Relaxed structures from a DFT study of a free-standing (100) film of 8 cation layers cut from non-polar orthorhombic (Pbcn) HfO2; indexed on a 4.9 × 5.7 × 5.2 Å cell, bare

They can include metastable forms, forms that only their symmetry keeps from distorting, and reference structures, such as a clean host or a free molecule. Many lattices were held, and may come from another functional. Learned potentials proposed many of the starting structures, and made any amorphous part.

A film (16 Hf and 32 O atoms), relaxed in r2SCAN+rVV10:
48
Lattice="5.2045 0 0 0 5.7082 0 0 0 33.3" pbc="T T F"
O 0.433 0.542 7.015
O 3.034 5.163 7.014
Hf 4.057 0.8 8.076
Hf 1.455 4.904 8.076
O 2.236 0.582 9.263
O 4.8 2.289 9.349
O 2.198 3.415 9.348
O 4.838 5.121 9.262
Hf 1.256 1.871 10.512
Hf 3.858 3.833 10.512
O 2.979 2.244 11.619
O 0.376 3.46 11.619
O 0.388 0.62 11.871
O 2.99 5.084 11.871
Hf 3.881 1.009 12.969
Hf 1.279 4.694 12.969
O 2.179 0.597 14.081
O 4.781 5.106 14.081
O 4.774 2.25 14.314
O 2.171 3.453 14.314
Hf 1.271 1.83 15.423
Hf 3.874 3.872 15.423
O 2.973 2.25 16.531
O 0.371 3.452 16.532
O 0.371 0.597 16.769
O 2.974 5.104 16.769
Hf 3.874 1.018 17.878
Hf 1.272 4.683 17.878
O 2.173 0.598 18.987
O 4.775 5.103 18.987
O 4.782 2.251 19.219
O 2.18 3.45 19.219
Hf 1.28 1.839 20.331
Hf 3.882 3.862 20.331
O 2.992 2.228 21.429
O 0.389 3.472 21.429
O 0.378 0.604 21.681
O 2.98 5.096 21.681
Hf 3.859 0.977 22.788
Hf 1.257 4.723 22.789
O 2.2 0.559 23.952
O 4.84 2.265 24.038
O 2.238 3.434 24.037
O 4.802 5.141 23.951
Hf 1.457 2.047 25.224
Hf 4.059 3.652 25.224
O 3.036 2.306 26.286
O 0.434 3.393 26.286
